Monoclinic Cr3Al4Ga4 from first principles

Cr3Al4Ga4 was modelled from Cr3Al8 (C2/m; itself a constructed crystal) by replacing 50% of the Al by In in an ordered pattern, then replacing In by Ga.

r2SCAN: meta-GGA DFT (our DFT code), gave the structure
PBEsol: plane-wave DFT (our DFT code), relaxed for itself
PET-OMat-S: machine-learned potential, relaxed for itself

Computing times, on virtual CPUs of a shared AMD EPYC server
Method | k-points | One run
r2SCAN (our DFT code) | 9×9×3 | 2.1 min on 1 CPU
r2SCAN (VASP) | 9×9×3 | not given
PBEsol (our DFT code) | 9×9×3 | 79 s on 1 CPU
r2SCAN (our DFT code, second run) | 9×9×3 | 89 s on 1 CPU
HSE06 (our DFT code) | 5×5×2 | 57 s on 2 CPUs
PET-OMat-S | n/a | under 1 s on 1 CPU
PBEsol+DMFT (w2dynamics) | 10×10×4 | not given
One run is the wall time to compute the 11-atom cell from scratch, at fixed geometry with those k-points, plus any analysis of its bands, orbitals and charges, which differs between methods. DMFT's k-points and times are for primitive cells, which can have fewer atoms, and one run covers its bands and all the iterations of its loop.

The properties listed below are for a state with no moment on Cr.

Property | Method and value
Formation energy (eV/atom) | r2SCAN gives −0.010, PBEsol gives −0.082, PET-OMat-S gives −0.070
Volume per atom (Å³) | r2SCAN gives 13.75, PBEsol gives 13.67, PET-OMat-S gives 14.17
Bulk modulus (GPa) | PET-OMat-S gives 128

It has no band gap in r2SCAN. Dynamical mean-field theory (PBEsol+DMFT in w2dynamics; U = 4.5 eV and J = 0.7 eV on Cr d) describes the paramagnet at 600 K. Such results depend on U and J. The paramagnet is a metal whose quasiparticles are damped, so its mass enhancement is rough. It has a mass enhancement of 1.8 and unscreened d moments of up to 1.1 μB.

At 0 K, PET-OMat-S finds no imaginary vibration in a supercell of 44 atoms.

The crystal is monoclinic (Cm). Its primitive cell in POSCAR format:
Cr3Al4Ga4
1.0
4.4716 -1.759 0.1305
4.4716 1.759 0.1305
-2.1139 0 9.5502
Al Ga Cr
4 4 3
Direct
0.1882 0.1882 0.2791
0.8127 0.8127 0.7185
0.2732 0.2732 0.9109
0.6274 0.6274 0.4609
0.7267 0.7267 0.0895
0.3689 0.3689 0.5387
0.4613 0.4613 0.18
0.5403 0.5403 0.8212
0.9991 0.9991 0
0.0956 0.0956 0.6612
0.9065 0.9065 0.3399